Relaxed structures from a DFT study of SiH2Cl2 adsorbed on bare In0.5Ga0.5As(110)

They can include metastable forms and reference structures, such as a clean host or a free molecule. Learned potentials proposed many of the starting structures, and made any amorphous part.

A slab (As30Cl2Ga15H2In15Si), relaxed in r2SCAN+rVV10 with the first 24 atoms held:
65
Lattice="10.1604 0 0 -0.0606 14.3474 0 0 0 30" pbc="T T F"
As 9.29 2.441 5
As 2.495 7.223 5.001
As 5.863 12.005 5.002
As 2.868 0.101 5.187
As 6.235 4.884 5.186
As 9.6 9.665 5.185
In 0.324 0.246 5.726
In 3.692 5.027 5.726
In 7.057 9.808 5.729
Ga 7.025 2.679 5.833
Ga 0.23 7.46 5.834
Ga 3.598 12.243 5.835
As 5.894 1.146 7.337
In 0.028 3.471 7.277
As 9.26 5.927 7.338
In 3.393 8.253 7.279
As 2.467 10.711 7.339
In 6.761 13.036 7.279
Ga 3.418 1.101 7.382
Ga 6.785 5.884 7.382
Ga -0.008 10.668 7.379
As 2.648 3.445 7.492
As 6.013 8.226 7.495
As 9.381 13.01 7.493
As 5.929 4.765 9.437
As 9.289 9.555 9.435
As 2.499 14.336 9.442
In 6.85 2.308 9.483
As 9.474 2.272 9.53
Ga 3.445 4.686 9.485
In 0.051 7.098 9.482
As 2.676 7.051 9.533
Ga 6.806 9.473 9.484
As 6.042 11.838 9.536
In 3.417 11.879 9.484
Ga 0.013 14.253 9.491
As 2.541 3.52 11.476
As 5.899 8.297 11.473
As 9.274 13.105 11.491
As 6.074 1.025 11.632
Ga 0.076 3.461 11.581
As 9.439 5.806 11.626
Ga 3.433 8.235 11.589
As 2.626 10.575 11.617
Ga 6.81 13.03 11.585
In 3.445 1.06 11.705
In 6.812 5.841 11.696
In 0.002 10.642 11.69
Ga 7.141 2.608 13.141
Ga 0.334 7.384 13.135
Ga 3.658 12.159 13.126
In 3.67 5.039 13.245
In 7.046 9.799 13.242
In 0.265 0.245 13.324
As 6.003 12.127 13.748
As 9.488 2.635 13.772
As 2.677 7.385 13.785
As 6.139 4.654 13.978
As 9.513 9.44 13.972
As 2.709 14.214 13.975
H 6.839 0.645 14.795
Cl 8.996 13.296 15.626
Si 7.337 0.043 16.047
H 6.339 13.496 16.734
Cl 7.863 1.56 17.305

A slab (As30Cl2Ga15H2In15Si), relaxed in r2SCAN+rVV10 with the first 24 atoms held:
65
Lattice="10.1604 0 0 -0.0606 14.3474 0 0 0 30" pbc="T T F"
As 9.29 2.441 5
As 2.495 7.223 5.001
As 5.863 12.005 5.002
As 2.868 0.101 5.187
As 6.235 4.884 5.186
As 9.6 9.665 5.185
In 0.324 0.246 5.726
In 3.692 5.027 5.726
In 7.057 9.808 5.729
Ga 7.025 2.679 5.833
Ga 0.23 7.46 5.834
Ga 3.598 12.243 5.835
As 5.894 1.146 7.337
In 0.028 3.471 7.277
As 9.26 5.927 7.338
In 3.393 8.253 7.279
As 2.467 10.711 7.339
In 6.761 13.036 7.279
Ga 3.418 1.101 7.382
Ga 6.785 5.884 7.382
Ga -0.008 10.668 7.379
As 2.648 3.445 7.492
As 6.013 8.226 7.495
As 9.381 13.01 7.493
As 5.931 4.762 9.436
As 9.288 9.554 9.434
As 2.501 14.335 9.443
In 6.848 2.303 9.489
As 9.473 2.271 9.531
Ga 3.447 4.688 9.483
In 0.05 7.098 9.482
As 2.675 7.05 9.532
Ga 6.804 9.476 9.483
As 6.044 11.842 9.539
In 3.419 11.878 9.484
Ga 0.014 14.253 9.49
As 2.547 3.519 11.474
As 5.9 8.295 11.467
As 9.269 13.097 11.487
As 6.083 1.023 11.642
Ga 0.084 3.466 11.574
As 9.439 5.807 11.627
Ga 3.435 8.237 11.585
As 2.629 10.575 11.62
Ga 6.804 13.023 11.602
In 3.457 1.061 11.701
In 6.811 5.841 11.692
In 0.006 10.637 11.688
Ga 0.334 7.388 13.134
Ga 3.68 12.154 13.125
Ga 7.136 2.588 13.181
In 3.674 5.041 13.241
In 7.032 9.807 13.233
In 0.29 0.245 13.287
As 9.501 2.626 13.762
As 2.678 7.385 13.782
As 6.016 12.135 13.778
As 6.144 4.662 13.972
As 9.502 9.439 13.966
As 2.719 14.211 13.968
Cl 9.04 13.285 15.675
Cl 6.44 1.033 15.762
Si 8.162 0.459 16.708
H 9.084 1.6 16.778
H 7.723 14.243 18.014

A slab (As30Cl2Ga15H2In15Si), relaxed in r2SCAN+rVV10 with the first 24 atoms held:
65
Lattice="10.1604 0 0 -0.0606 14.3474 0 0 0 30" pbc="T T F"
As 9.29 2.441 5
As 2.495 7.223 5.001
As 5.863 12.005 5.002
As 2.868 0.101 5.187
As 6.235 4.884 5.186
As 9.6 9.665 5.185
In 0.324 0.246 5.726
In 3.692 5.027 5.726
In 7.057 9.808 5.729
Ga 7.025 2.679 5.833
Ga 0.23 7.46 5.834
Ga 3.598 12.243 5.835
As 5.894 1.146 7.337
In 0.028 3.471 7.277
As 9.26 5.927 7.338
In 3.393 8.253 7.279
As 2.467 10.711 7.339
In 6.761 13.036 7.279
Ga 3.418 1.101 7.382
Ga 6.785 5.884 7.382
Ga -0.008 10.668 7.379
As 2.648 3.445 7.492
As 6.013 8.226 7.495
As 9.381 13.01 7.493
As 5.929 4.765 9.437
As 9.289 9.553 9.434
As 2.5 14.334 9.441
In 6.85 2.307 9.483
As 9.475 2.272 9.533
Ga 3.445 4.687 9.485
In 0.052 7.098 9.482
As 2.677 7.052 9.534
Ga 6.806 9.473 9.485
As 6.043 11.838 9.536
In 3.418 11.877 9.485
Ga 0.014 14.252 9.489
As 2.544 3.518 11.477
As 5.901 8.3 11.477
As 9.272 13.099 11.484
As 6.076 1.019 11.629
Ga 0.08 3.465 11.58
As 9.441 5.808 11.628
Ga 3.436 8.238 11.59
As 2.629 10.577 11.622
Ga 6.808 13.021 11.592
In 3.448 1.058 11.702
In 6.815 5.846 11.693
In 0.005 10.638 11.69
Ga 7.14 2.606 13.127
Ga 0.336 7.388 13.137
Ga 3.673 12.16 13.129
In 3.669 5.042 13.244
In 7.039 9.813 13.244
In 0.278 0.236 13.306
As 9.486 2.624 13.768
As 2.679 7.388 13.786
As 6.013 12.143 13.767
As 6.14 4.649 13.971
As 9.508 9.441 13.971
As 2.716 14.216 13.972
H 6.88 0.645 14.964
Cl 9.075 13.286 15.64
Si 7.626 0.261 16.179
H 8.276 1.397 16.851
Cl 6.327 13.665 17.481

A slab (As30Cl2Ga15H2In15Si), relaxed in r2SCAN+rVV10 with the first 24 atoms held:
65
Lattice="10.1604 0 0 -0.0606 14.3474 0 0 0 30" pbc="T T F"
As 9.29 2.441 5
As 2.495 7.223 5.001
As 5.863 12.005 5.002
As 2.868 0.101 5.187
As 6.235 4.884 5.186
As 9.6 9.665 5.185
In 0.324 0.246 5.726
In 3.692 5.027 5.726
In 7.057 9.808 5.729
Ga 7.025 2.679 5.833
Ga 0.23 7.46 5.834
Ga 3.598 12.243 5.835
As 5.894 1.146 7.337
In 0.028 3.471 7.277
As 9.26 5.927 7.338
In 3.393 8.253 7.279
As 2.467 10.711 7.339
In 6.761 13.036 7.279
Ga 3.418 1.101 7.382
Ga 6.785 5.884 7.382
Ga -0.008 10.668 7.379
As 2.648 3.445 7.492
As 6.013 8.226 7.495
As 9.381 13.01 7.493
As 5.931 4.761 9.435
As 9.29 9.553 9.434
As 2.502 14.337 9.445
In 6.847 2.302 9.489
As 9.473 2.274 9.531
Ga 3.448 4.686 9.485
As 2.675 7.05 9.532
In 0.05 7.095 9.484
Ga 6.807 9.473 9.483
As 6.044 11.838 9.537
In 3.419 11.879 9.484
Ga 0.015 14.257 9.486
As 2.545 3.521 11.477
As 5.899 8.286 11.463
As 9.272 13.098 11.484
As 6.084 1.025 11.642
Ga 0.079 3.463 11.581
As 9.437 5.806 11.629
Ga 3.435 8.232 11.587
As 2.633 10.575 11.62
Ga 6.804 13.028 11.589
In 3.458 1.065 11.704
In 6.808 5.829 11.699
In 0.009 10.637 11.689
Ga 0.338 7.383 13.137
Ga 3.667 12.158 13.131
Ga 7.134 2.57 13.213
In 7.039 9.787 13.23
In 0.307 0.272 13.256
In 3.675 5.036 13.251
As 9.505 2.632 13.773
As 2.68 7.385 13.785
As 6.013 12.118 13.755
As 6.143 4.658 13.981
As 9.506 9.438 13.968
As 2.715 14.214 13.981
H 8.514 13.647 14.769
Cl 6.437 1.058 15.658
Si 7.848 14.01 16.04
H 7.247 12.877 16.753
Cl 9.325 0.528 17.229

A slab (As30Cl2Ga15H2In15Si), relaxed in r2SCAN+rVV10 with the first 24 atoms held:
65
Lattice="10.1604 0 0 -0.0606 14.3474 0 0 0 30" pbc="T T F"
As 9.29 2.441 5
As 2.495 7.223 5.001
As 5.863 12.005 5.002
As 2.868 0.101 5.187
As 6.235 4.884 5.186
As 9.6 9.665 5.185
In 0.324 0.246 5.726
In 3.692 5.027 5.726
In 7.057 9.808 5.729
Ga 7.025 2.679 5.833
Ga 0.23 7.46 5.834
Ga 3.598 12.243 5.835
As 5.894 1.146 7.337
In 0.028 3.471 7.277
As 9.26 5.927 7.338
In 3.393 8.253 7.279
As 2.467 10.711 7.339
In 6.761 13.036 7.279
Ga 3.418 1.101 7.382
Ga 6.785 5.884 7.382
Ga -0.008 10.668 7.379
As 2.648 3.445 7.492
As 6.013 8.226 7.495
As 9.381 13.01 7.493
As 5.929 4.764 9.43
As 9.288 9.549 9.43
As 2.5 14.324 9.441
In 6.826 2.307 9.501
As 9.457 2.256 9.508
Ga 3.453 4.692 9.48
In 0.05 7.094 9.482
As 2.674 7.052 9.535
Ga 6.801 9.471 9.492
As 6.056 11.846 9.55
In 3.43 11.867 9.489
Ga 0.023 14.246 9.488
Ga 0.14 3.531 11.443
As 2.586 3.532 11.479
As 5.901 8.268 11.46
As 9.252 13.076 11.479
As 6.079 1.044 11.646
As 9.407 5.812 11.625
Ga 3.438 8.229 11.596
As 2.644 10.579 11.633
Ga 6.766 13.037 11.634
In 3.463 1.053 11.687
In 6.764 5.789 11.722
In 0.012 10.612 11.689
Ga 0.333 7.38 13.133
In 7.025 9.786 13.221
Ga 3.738 12.121 13.151
In 0.439 0.057 13.277
As 9.335 2.377 13.421
In 3.609 5.012 13.37
Ga 6.761 2.404 13.584
As 2.663 7.399 13.787
As 6.065 12.123 13.819
As 6.112 4.708 14.02
As 9.492 9.422 13.962
As 2.82 14.205 14.019
H 9.979 5.105 14.902
Si 0.01 3.658 15.17
Cl 6.457 1.224 15.412
Cl 2.085 3.407 15.389
H 9.596 3.284 16.478
